Relaxed structures from a DFT study of the aqueous cleavage of the Ge-H bond of GeH(GeH3)2-H (a cluster model of germanium) by OH⁻; 1 further explicit water

They can include metastable forms and fragments. Learned potentials proposed many of the starting structures.

The reactants' complex (3 Ge, 11 H and 2 O atoms, charge -1, singlet), relaxed in B3LYP-D4 in a continuum of water:
16
pbc="F F F"
Ge 0.909 -2.325 0.364
Ge 1.268 0.077 0.543
Ge -0.653 1.161 1.575
H 1.545 0.677 -0.852
O -1.481 -0.277 -2.319
O -0.921 2.18 -1.991
H -0.418 -2.624 -0.364
H 0.835 -2.958 1.77
H 2.051 -3.015 -0.413
H 2.523 0.338 1.409
H -0.559 2.699 1.481
H -1.966 0.709 0.907
H -0.722 0.779 3.07
H -0.065 2.205 -1.541
H -1.213 -0.784 -1.539
H -1.132 1.159 -2.097

The products' complex (3 Ge, 11 H and 2 O atoms, charge -1, singlet), relaxed in B3LYP-D4 in a continuum of water:
16
pbc="F F F"
Ge 2.083 0.27 0.892
Ge -0.281 -0.338 1.176
Ge -0.77 -2.2 -0.352
H -2.055 0.563 -1.862
O -1.333 1.049 0.889
O -0.17 2.964 -0.39
H 2.54 1.37 1.88
H 3.027 -0.941 1.093
H 2.346 0.813 -0.534
H -0.464 -0.873 2.633
H -0.254 -1.918 -1.783
H -2.288 -2.479 -0.47
H -0.101 -3.518 0.112
H -2.268 0.485 -2.589
H 0.608 2.568 -0.808
H -0.618 2.185 0.111

An intermediate (3 Ge, 11 H and 2 O atoms, charge -1, singlet), relaxed in B3LYP-D4 in a continuum of water:
16
pbc="F F F"
Ge -2.365 0.046 0.216
Ge -0.355 1.116 -0.675
Ge 1.411 1.361 0.995
H 2.015 -1.363 -1.297
O 0.259 0.138 -2.086
O 0.688 -2.694 0.329
H -2.003 -1.242 0.986
H -3.338 -0.337 -0.92
H -3.103 0.989 1.191
H -0.717 2.486 -1.299
H 1.036 2.498 1.972
H 2.759 1.719 0.336
H 1.589 0.069 1.815
H 0.987 -0.505 -1.769
H 1.219 -2.139 -0.331
H -0.082 -2.142 0.537
